Relaxed structures: amorphous Ge2Nb2O9 on 4H-SiC

The learned potential PET-MAD made the insulator by melting and quenching. DFT then relaxed each cell, the stacks only partly.

A periodic stack with two interfaces, and hydrogen caps where the channel is cut (C120Ge16H24Nb16O84Si120), relaxed in r2SCAN:
380
Lattice="9.2284 5.328 0 -9.2284 5.328 0 0 0 49.2868" pbc="T T T"
Si -0.014 0.032 0.002
Si -4.618 2.678 0.03
Si -1.524 2.668 0.025
Si -6.159 5.322 0.006
Si -3.101 5.336 0.031
Si 6.16 5.337 0.002
Si 1.546 7.995 0.016
Si -1.509 8.052 0.003
C 3.089 1.792 0.541
C -3.079 1.788 0.607
C 4.63 4.426 0.617
C -7.703 4.453 0.625
C -1.551 4.452 0.61
C 1.528 4.454 0.562
C -3.04 7.115 0.625
C 0.004 7.121 0.608
C 3.079 7.1 0.643
C 0.005 1.786 0.667
C -4.623 4.449 0.664
C 7.691 4.473 0.658
Si -3.077 1.776 2.507
Si 0.002 1.776 2.522
Si 3.079 1.779 2.48
Si -7.695 4.443 2.509
Si -4.617 4.439 2.526
Si -1.54 4.441 2.505
Si 1.535 4.442 2.483
Si 4.619 4.433 2.505
Si 7.69 4.447 2.522
Si -3.068 7.107 2.51
Si 0.002 7.107 2.505
Si 3.076 7.101 2.516
C -1.538 0.888 3.142
C 1.538 0.888 3.142
C -6.152 3.552 3.142
C -3.076 3.552 3.142
C 0 3.552 3.142
C 3.076 3.552 3.142
C 6.152 3.552 3.142
C -4.614 6.216 3.142
C -1.538 6.216 3.142
C 1.538 6.216 3.142
C 4.614 6.216 3.142
C 0 8.88 3.142
Si -1.538 0.888 5.036
Si 1.538 0.888 5.036
Si -6.152 3.552 5.036
Si -3.076 3.552 5.036
Si 0 3.552 5.036
Si 3.076 3.552 5.036
Si 6.152 3.552 5.036
Si -4.614 6.216 5.036
Si -1.538 6.216 5.036
Si 1.538 6.216 5.036
Si 4.614 6.216 5.036
Si 0 8.88 5.036
C -3.076 1.776 5.666
C 0 1.776 5.666
C 3.076 1.776 5.666
C -7.69 4.44 5.666
C -4.614 4.44 5.666
C -1.538 4.44 5.666
C 1.538 4.44 5.666
C 4.614 4.44 5.666
C 7.69 4.44 5.666
C -3.076 7.104 5.666
C 0 7.104 5.666
C 3.076 7.104 5.666
Si -3.076 1.776 7.554
Si 0 1.776 7.554
Si 3.076 1.776 7.554
Si -7.69 4.44 7.554
Si -4.614 4.44 7.554
Si -1.538 4.44 7.554
Si 1.538 4.44 7.554
Si 4.614 4.44 7.554
Si 7.69 4.44 7.554
Si -3.076 7.104 7.554
Si 0 7.104 7.554
Si 3.076 7.104 7.554
C 0 0 8.178
C -4.614 2.664 8.178
C -1.538 2.664 8.178
C 1.538 2.664 8.178
C 4.614 2.664 8.178
C -6.152 5.328 8.178
C -3.076 5.328 8.178
C 0 5.328 8.178
C 3.076 5.328 8.178
C 6.152 5.328 8.178
C -1.538 7.992 8.178
C 1.538 7.992 8.178
Si 0 0 10.071
Si -4.614 2.664 10.071
Si -1.538 2.664 10.071
Si 1.538 2.664 10.071
Si 4.614 2.664 10.071
Si -6.152 5.328 10.071
Si -3.076 5.328 10.071
Si 0 5.328 10.071
Si 3.076 5.328 10.071
Si 6.152 5.328 10.071
Si -1.538 7.992 10.071
Si 1.538 7.992 10.071
C -3.076 1.776 10.702
C 0 1.776 10.702
C 3.076 1.776 10.702
C -7.69 4.44 10.702
C -4.614 4.44 10.702
C -1.538 4.44 10.702
C 1.538 4.44 10.702
C 4.614 4.44 10.702
C 7.69 4.44 10.702
C -3.076 7.104 10.702
C 0 7.104 10.702
C 3.076 7.104 10.702
H -3.076 1.776 11.772
H 0 1.776 11.772
H 3.076 1.776 11.772
H -7.69 4.44 11.772
H -4.614 4.44 11.772
H -1.538 4.44 11.772
H 1.538 4.44 11.772
H 4.614 4.44 11.772
H 7.69 4.44 11.772
H -3.076 7.104 11.772
H 0 7.104 11.772
H 3.076 7.104 11.772
H -3.076 1.776 15.632
H 0 1.776 15.632
H 3.076 1.776 15.632
H -7.69 4.44 15.632
H -4.614 4.44 15.632
H -1.538 4.44 15.632
H 1.538 4.44 15.632
H 4.614 4.44 15.632
H 7.69 4.44 15.632
H -3.076 7.104 15.632
H 0 7.104 15.632
H 3.076 7.104 15.632
C -3.076 1.776 16.702
C 0 1.776 16.702
C 3.076 1.776 16.702
C -7.69 4.44 16.702
C -4.614 4.44 16.702
C -1.538 4.44 16.702
C 1.538 4.44 16.702
C 4.614 4.44 16.702
C 7.69 4.44 16.702
C -3.076 7.104 16.702
C 0 7.104 16.702
C 3.076 7.104 16.702
Si 0 0 17.333
Si -4.614 2.664 17.333
Si -1.538 2.664 17.333
Si 1.538 2.664 17.333
Si 4.614 2.664 17.333
Si -6.152 5.328 17.333
Si -3.076 5.328 17.333
Si 0 5.328 17.333
Si 3.076 5.328 17.333
Si 6.152 5.328 17.333
Si -1.538 7.992 17.333
Si 1.538 7.992 17.333
C 0 0 19.227
C -4.614 2.664 19.227
C -1.538 2.664 19.227
C 1.538 2.664 19.227
C 4.614 2.664 19.227
C -6.152 5.328 19.227
C -3.076 5.328 19.227
C 0 5.328 19.227
C 3.076 5.328 19.227
C 6.152 5.328 19.227
C -1.538 7.992 19.227
C 1.538 7.992 19.227
Si -3.076 1.776 19.85
Si 0 1.776 19.85
Si 3.076 1.776 19.85
Si -7.69 4.44 19.85
Si -4.614 4.44 19.85
Si -1.538 4.44 19.85
Si 1.538 4.44 19.85
Si 4.614 4.44 19.85
Si 7.69 4.44 19.85
Si -3.076 7.104 19.85
Si 0 7.104 19.85
Si 3.076 7.104 19.85
C -3.076 1.776 21.738
C 0 1.776 21.738
C 3.076 1.776 21.738
C -7.69 4.44 21.738
C -4.614 4.44 21.738
C -1.538 4.44 21.738
C 1.538 4.44 21.738
C 4.614 4.44 21.738
C 7.69 4.44 21.738
C -3.076 7.104 21.738
C 0 7.104 21.738
C 3.076 7.104 21.738
Si -1.538 0.888 22.369
Si 1.538 0.888 22.369
Si -6.152 3.552 22.369
Si -3.076 3.552 22.369
Si 0 3.552 22.369
Si 3.076 3.552 22.369
Si 6.152 3.552 22.369
Si -4.614 6.216 22.369
Si -1.538 6.216 22.369
Si 1.538 6.216 22.369
Si 4.614 6.216 22.369
Si 0 8.88 22.369
C -1.538 0.888 24.262
C 1.538 0.888 24.262
C -6.152 3.552 24.262
C -3.076 3.552 24.262
C 0 3.552 24.262
C 3.076 3.552 24.262
C 6.152 3.552 24.262
C -4.614 6.216 24.262
C -1.538 6.216 24.262
C 1.538 6.216 24.262
C 4.614 6.216 24.262
C 0 8.88 24.262
Si 0.003 1.769 24.881
Si 3.076 1.778 24.882
Si -7.688 4.439 24.875
Si -4.614 4.432 24.897
Si -1.541 4.44 24.865
Si 1.543 4.439 24.914
Si 4.616 4.436 24.924
Si -3.081 7.103 24.91
Si -0.001 7.092 24.89
Si 3.075 7.101 24.889
Si 6.144 7.107 24.871
Si -1.536 9.764 24.873
C 3.068 1.774 26.744
C -1.55 4.424 26.724
C 6.128 7.105 26.747
C -1.528 9.751 26.746
C -0.004 1.757 26.789
C -4.618 4.414 26.8
C 1.547 4.428 26.849
C -3.09 7.092 26.84
C -0.005 7.061 26.786
C 3.068 7.089 26.789
C 1.547 9.754 26.751
C 4.629 4.432 26.877
Si -1.557 2.655 27.302
Si 1.538 2.632 27.407
Si -6.147 5.329 27.392
Si -3.079 5.293 27.401
Si -0.034 5.268 27.43
Si 6.206 5.346 27.384
Si -1.535 7.978 27.382
Si 1.533 7.976 27.35
Si 4.59 7.97 27.425
Si 0.015 10.631 27.363
Si 3.083 5.336 27.472
Si -4.648 7.957 27.475
O -1.607 2.731 28.956
O -3.013 5.197 29.037
O -6.128 5.447 28.995
O 6.475 5.578 28.993
O 1.475 8.031 29.018
O -1.379 8.076 29.025
O 0.054 10.513 29.029
O 1.558 2.515 29.069
O -0.195 5.062 29.057
O 3.092 5.456 29.131
O -4.847 7.844 29.115
O 4.558 7.829 29.101
Ge 0.063 8.88 29.664
Ge -1.668 4.515 29.932
Nb 2.91 1.753 30.147
Ge 3.653 6.72 30.209
Nb -2.45 1.51 30.414
O -2.272 3.315 31.138
O -1.39 5.748 31.228
O 5.137 6.349 31.154
O -6.892 5.552 31.359
O -0.092 8.639 31.365
O -1.163 0.785 31.563
O 2.618 7.049 31.551
O 2.996 2.776 31.669
Nb -0.817 7.122 32.257
O -4.585 4.313 32.519
Ge -6.215 4.981 32.827
O -2.237 7.73 33.182
O 0.766 2.057 33.262
Nb -0.803 1.159 33.43
O 0.541 6.524 33.364
O 3.127 4.974 33.526
O 2.247 8.884 33.533
O 6.558 5.266 33.569
Nb 2.447 6.983 33.557
Nb 2.664 2.839 33.825
Nb -3.478 3.778 33.927
O 4.489 7.118 33.857
O -1.959 2.53 33.963
O -5.985 6.291 33.976
O -2.621 5.415 34.215
Nb 4.952 5.286 34.313
O 4.719 3.157 34.487
O 8.952 5.168 34.709
Nb -3.119 7.213 34.983
O 1.925 3.242 35.304
O -4.53 3.989 35.385
O 2.221 6.862 35.469
O -1.755 8.188 35.811
Ge -0.624 9.519 36.135
O 5.249 5.491 36.152
O -3.787 6.276 36.386
O 0.831 8.918 36.809
O -2.533 2.401 36.937
Ge 1.952 7.594 37.041
Nb -4.834 4.663 37.263
O 7.847 5.181 37.342
Ge 6.335 6.044 37.413
O 3.47 8.307 37.547
O -6.127 5.691 37.564
O -0.439 4.432 37.757
Ge -1.778 3.41 38.144
O 1.366 6.518 38.275
O -3.193 4.502 38.607
O 5.552 5.811 38.911
Ge 0.209 5.494 39.061
O -1.427 2.352 39.447
O -1.268 6.335 39.595
Ge -2.727 5.518 40.125
O -4.123 6.491 40.191
O 2.597 2.482 40.417
O 0.837 4.668 40.428
Nb 5.153 5.59 40.789
O 3.59 6.215 40.976
Ge -1.676 2.656 41.185
O 5.093 3.738 41.198
O -2.407 4.276 41.301
Ge -5.093 7.573 41.255
Ge 1.406 3.323 41.447
O 6.436 6.755 41.659
O -0.106 2.488 41.869
O -5.236 6.821 42.782
O 1.358 8.05 42.836
O 2.234 3.514 42.928
Nb 3.035 2.242 44.391
Nb 1.274 7.947 44.537
O 0.645 6.221 45.031
O 1.432 1.651 45.053
O -0.167 9.023 45.125
O 3.431 3.78 45.269
O 4.534 6.365 45.262
O 2.872 8.777 45.276
O -4.874 6.532 45.376
O -1.236 0.872 45.54
O -0.553 3.796 45.454
O 6.209 3.985 45.486
O -2.08 6.413 45.601
Ge -0.623 5.484 45.975
Nb -0.124 2.168 46.337
Nb 4.603 4.985 46.263
Nb -1.426 9.749 46.321
Ge -3.586 6.652 46.538
Ge 3.104 8.862 46.979
O -0.132 0.12 47.648
O 1.309 2.586 47.619
O -6.152 5.169 47.645
O 6.179 5.299 47.642
O -0.113 5.465 47.635
O -4.317 7.959 47.587
O -1.413 2.626 47.693
O -4.715 2.746 47.668
O 3.291 5.315 47.662
O -3.247 5.36 47.682
O 1.668 8.052 47.654
O -1.45 8.282 47.664
Si 1.506 2.663 49.239
Si -4.553 7.984 49.248
Si 3.1 5.326 49.277
Si -0.028 5.356 49.252

A periodic stack with two interfaces, and hydrogen caps where the channel is cut (C120Ge16H24Nb16O84Si120), relaxed in r2SCAN:
380
Lattice="9.2284 5.328 0 -9.2284 5.328 0 0 0 48.7809" pbc="T T T"
Si -0.004 5.317 -0.002
Si 6.151 5.335 0.03
Si -0.011 10.647 0.023
Si -6.17 5.281 0.094
Si -1.507 7.983 0.101
C -3.07 1.772 0.632
C -0.026 1.773 0.611
C -4.62 4.424 0.648
C 1.526 4.399 0.617
C -1.576 4.454 0.562
C 4.593 4.456 0.606
C -6.114 7.101 0.573
C -3.078 7.115 0.633
C 3.08 7.113 0.568
C 1.514 9.743 0.646
C 7.686 4.445 0.661
C 0.012 7.074 0.681
Si -3.074 1.777 2.507
Si -0.01 1.778 2.502
Si 3.089 1.783 2.493
Si -4.612 4.434 2.52
Si -1.547 4.445 2.485
Si 1.536 4.431 2.501
Si 4.607 4.442 2.501
Si 7.692 4.447 2.528
Si -3.079 7.104 2.515
Si 0.006 7.097 2.531
Si 3.078 7.109 2.483
Si 1.531 9.758 2.523
C -1.538 0.888 3.142
C 1.538 0.888 3.142
C -6.152 3.552 3.142
C -3.076 3.552 3.142
C 0 3.552 3.142
C 3.076 3.552 3.142
C 6.152 3.552 3.142
C -4.614 6.216 3.142
C -1.538 6.216 3.142
C 1.538 6.216 3.142
C 4.614 6.216 3.142
C 0 8.88 3.142
Si -1.538 0.888 5.036
Si 1.538 0.888 5.036
Si -6.152 3.552 5.036
Si -3.076 3.552 5.036
Si 0 3.552 5.036
Si 3.076 3.552 5.036
Si 6.152 3.552 5.036
Si -4.614 6.216 5.036
Si -1.538 6.216 5.036
Si 1.538 6.216 5.036
Si 4.614 6.216 5.036
Si 0 8.88 5.036
C -3.076 1.776 5.666
C 0 1.776 5.666
C 3.076 1.776 5.666
C -7.69 4.44 5.666
C -4.614 4.44 5.666
C -1.538 4.44 5.666
C 1.538 4.44 5.666
C 4.614 4.44 5.666
C 7.69 4.44 5.666
C -3.076 7.104 5.666
C 0 7.104 5.666
C 3.076 7.104 5.666
Si -3.076 1.776 7.554
Si 0 1.776 7.554
Si 3.076 1.776 7.554
Si -7.69 4.44 7.554
Si -4.614 4.44 7.554
Si -1.538 4.44 7.554
Si 1.538 4.44 7.554
Si 4.614 4.44 7.554
Si 7.69 4.44 7.554
Si -3.076 7.104 7.554
Si 0 7.104 7.554
Si 3.076 7.104 7.554
C 0 0 8.178
C -4.614 2.664 8.178
C -1.538 2.664 8.178
C 1.538 2.664 8.178
C 4.614 2.664 8.178
C -6.152 5.328 8.178
C -3.076 5.328 8.178
C 0 5.328 8.178
C 3.076 5.328 8.178
C 6.152 5.328 8.178
C -1.538 7.992 8.178
C 1.538 7.992 8.178
Si 0 0 10.071
Si -4.614 2.664 10.071
Si -1.538 2.664 10.071
Si 1.538 2.664 10.071
Si 4.614 2.664 10.071
Si -6.152 5.328 10.071
Si -3.076 5.328 10.071
Si 0 5.328 10.071
Si 3.076 5.328 10.071
Si 6.152 5.328 10.071
Si -1.538 7.992 10.071
Si 1.538 7.992 10.071
C -3.076 1.776 10.702
C 0 1.776 10.702
C 3.076 1.776 10.702
C -7.69 4.44 10.702
C -4.614 4.44 10.702
C -1.538 4.44 10.702
C 1.538 4.44 10.702
C 4.614 4.44 10.702
C 7.69 4.44 10.702
C -3.076 7.104 10.702
C 0 7.104 10.702
C 3.076 7.104 10.702
H -3.076 1.776 11.772
H 0 1.776 11.772
H 3.076 1.776 11.772
H -7.69 4.44 11.772
H -4.614 4.44 11.772
H -1.538 4.44 11.772
H 1.538 4.44 11.772
H 4.614 4.44 11.772
H 7.69 4.44 11.772
H -3.076 7.104 11.772
H 0 7.104 11.772
H 3.076 7.104 11.772
H -3.076 1.776 15.632
H 0 1.776 15.632
H 3.076 1.776 15.632
H -7.69 4.44 15.632
H -4.614 4.44 15.632
H -1.538 4.44 15.632
H 1.538 4.44 15.632
H 4.614 4.44 15.632
H 7.69 4.44 15.632
H -3.076 7.104 15.632
H 0 7.104 15.632
H 3.076 7.104 15.632
C -3.076 1.776 16.702
C 0 1.776 16.702
C 3.076 1.776 16.702
C -7.69 4.44 16.702
C -4.614 4.44 16.702
C -1.538 4.44 16.702
C 1.538 4.44 16.702
C 4.614 4.44 16.702
C 7.69 4.44 16.702
C -3.076 7.104 16.702
C 0 7.104 16.702
C 3.076 7.104 16.702
Si 0 0 17.333
Si -4.614 2.664 17.333
Si -1.538 2.664 17.333
Si 1.538 2.664 17.333
Si 4.614 2.664 17.333
Si -6.152 5.328 17.333
Si -3.076 5.328 17.333
Si 0 5.328 17.333
Si 3.076 5.328 17.333
Si 6.152 5.328 17.333
Si -1.538 7.992 17.333
Si 1.538 7.992 17.333
C 0 0 19.227
C -4.614 2.664 19.227
C -1.538 2.664 19.227
C 1.538 2.664 19.227
C 4.614 2.664 19.227
C -6.152 5.328 19.227
C -3.076 5.328 19.227
C 0 5.328 19.227
C 3.076 5.328 19.227
C 6.152 5.328 19.227
C -1.538 7.992 19.227
C 1.538 7.992 19.227
Si -3.076 1.776 19.85
Si 0 1.776 19.85
Si 3.076 1.776 19.85
Si -7.69 4.44 19.85
Si -4.614 4.44 19.85
Si -1.538 4.44 19.85
Si 1.538 4.44 19.85
Si 4.614 4.44 19.85
Si 7.69 4.44 19.85
Si -3.076 7.104 19.85
Si 0 7.104 19.85
Si 3.076 7.104 19.85
C -3.076 1.776 21.738
C 0 1.776 21.738
C 3.076 1.776 21.738
C -7.69 4.44 21.738
C -4.614 4.44 21.738
C -1.538 4.44 21.738
C 1.538 4.44 21.738
C 4.614 4.44 21.738
C 7.69 4.44 21.738
C -3.076 7.104 21.738
C 0 7.104 21.738
C 3.076 7.104 21.738
Si -1.538 0.888 22.369
Si 1.538 0.888 22.369
Si -6.152 3.552 22.369
Si -3.076 3.552 22.369
Si 0 3.552 22.369
Si 3.076 3.552 22.369
Si 6.152 3.552 22.369
Si -4.614 6.216 22.369
Si -1.538 6.216 22.369
Si 1.538 6.216 22.369
Si 4.614 6.216 22.369
Si 0 8.88 22.369
C -1.538 0.888 24.262
C 1.538 0.888 24.262
C -6.152 3.552 24.262
C -3.076 3.552 24.262
C 0 3.552 24.262
C 3.076 3.552 24.262
C 6.152 3.552 24.262
C -4.614 6.216 24.262
C -1.538 6.216 24.262
C 1.538 6.216 24.262
C 4.614 6.216 24.262
C 0 8.88 24.262
Si -3.074 1.779 24.904
Si 0 1.784 24.932
Si 3.071 1.786 24.921
Si -7.688 4.444 24.893
Si -4.618 4.438 24.89
Si -1.535 4.442 24.87
Si 1.548 4.44 24.925
Si 4.619 4.431 24.932
Si 7.681 4.449 24.898
Si -3.072 7.112 24.897
Si 0 7.108 24.871
Si 3.08 7.11 24.919
C -1.518 4.441 26.714
C 0.008 7.104 26.71
C -3.072 1.778 26.773
C 3.06 1.783 26.814
C -7.686 4.442 26.757
C -4.618 4.44 26.759
C 1.564 4.441 26.834
C 4.628 4.398 26.842
C 7.664 4.451 26.762
C -3.059 7.106 26.777
C 3.093 7.111 26.824
C -0.007 1.788 26.853
Si -3.05 5.326 27.326
Si -0.001 5.354 27.348
Si -4.584 2.691 27.442
Si -1.561 2.708 27.436
Si -6.161 5.331 27.403
Si 9.214 5.319 27.408
Si -1.51 8.006 27.391
Si 1.521 7.999 27.399
Si 1.528 2.679 27.544
Si 3.113 5.339 27.474
Si 6.15 5.354 27.473
Si -4.6 7.932 27.488
O -3.077 5.248 28.93
O -0.072 5.352 28.942
O -1.732 2.91 29.043
O -6.145 5.343 29.033
O -1.358 8.043 28.992
O 1.372 8.008 29.004
O -0.06 10.466 28.995
O -4.428 2.7 29.09
O 3.312 5.423 29.098
O 5.987 5.502 29.097
O -4.575 7.676 29.123
O 1.499 2.7 29.181
Ge 0.05 8.875 29.864
Ge -5.114 6.274 30.107
Nb -2.895 3.84 30.331
Nb 4.592 6.268 30.292
Ge -0.021 5.451 30.645
O 3.141 7.304 31.015
O -4.218 5.122 31.075
Nb 1.457 2.68 31.181
O 1.423 4.66 31.164
O -0.277 7.081 31.179
O -1.379 9.336 31.184
O 1.017 9.565 31.212
O 0.09 1.44 31.272
O 3.105 1.82 31.299
O -1.396 4.524 31.264
O -3.245 2.32 31.449
Ge -1.877 7.738 31.898
O 4.596 5.549 32.021
Ge 9.008 5.203 32.081
O 7.428 5.82 32.801
Nb 3.131 6.893 32.866
O 1.071 2.995 33.091
O 1.509 7.68 33.225
Nb 6.308 6.991 33.523
O -1.376 7.861 33.612
O 4.474 7.897 33.589
O 0.343 10.175 33.762
Ge 0.21 8.471 34.075
O -1.59 2.776 34.282
O 2.939 5.606 34.334
Ge 0.113 3.324 34.481
O -0.104 5.045 34.828
O 5.659 5.823 34.916
Ge 4.103 5.325 35.588
O 0.491 7.849 35.676
O 1.056 2.573 35.765
O 3.637 3.669 36.06
Ge -0.018 6.23 36.092
O -1.474 6.417 37.022
O 3.887 6.199 37.11
Nb 2.311 2.887 37.172
O 1.19 5.809 37.304
O -1.369 9.29 37.46
O -6.07 6.671 37.858
O 0.58 3.238 38.192
Nb -1.883 7.863 38.224
Nb 2.621 5.866 38.508
O -3.752 8.187 38.453
O 2.996 4.026 38.603
Ge -4.702 6.826 39.017
O -3.376 5.69 39.08
O 2.916 7.257 39.641
O -1.859 2.919 39.77
O -0.804 7.791 39.849
Nb -0.04 3.459 39.894
O 1.157 5.21 40.122
O -4.601 3.713 40.153
Ge -2.925 4.346 40.231
O -1.201 5.127 40.21
O 0.949 1.94 40.543
O -5.345 7.132 40.591
Nb 0.041 6.587 41.004
Nb 3.177 8.554 41.247
Ge 2.386 1.387 41.373
O -6.808 4.981 41.571
O 1.42 7.637 41.641
O -2.995 4.458 42.032
O 3.799 5.361 42.325
O -0.19 3.654 42.358
O -0.902 6.279 42.622
O 4.062 7.995 42.683
O 2.406 2.424 42.787
Ge -1.576 4.685 42.985
Ge 1.022 3.134 43.552
Nb 4.245 6.187 43.765
O 6.011 7.033 44.544
O 0.411 1.857 44.59
O -1.709 4.183 44.632
O 1.372 4.459 44.618
O 4.667 4.613 44.825
O 2.779 6.78 44.791
O -4.358 4.266 44.964
O 0.095 7.064 45.019
O 1.008 9.853 44.996
O -1.975 9.131 45.14
O -6.009 6.484 45.209
Nb -2.974 3.076 45.688
Nb 1.412 0.882 45.835
Nb -0.252 8.662 45.836
Nb 1.465 5.893 45.853
Ge 5.744 4.065 46.046
Ge -4.884 5.439 46.09
O -4.363 2.745 47.117
O -1.667 2.698 47.09
O 4.888 2.829 47.058
O -3.39 5.444 47.105
O 2.846 5.356 47.13
O 1.336 7.867 47.109
O 1.493 2.316 47.154
O -6.245 5.126 47.222
O 0.121 5.329 47.159
O 6.154 5.34 47.179
O 0.092 10.566 47.153
O -1.406 8.037 47.284
Si -4.579 2.66 48.728
Si -1.563 2.669 48.728
Si 4.671 2.713 48.717
Si 1.507 7.964 48.746
Si 1.529 2.615 48.763
Si 3.035 5.329 48.754
Si -3.138 5.364 48.763
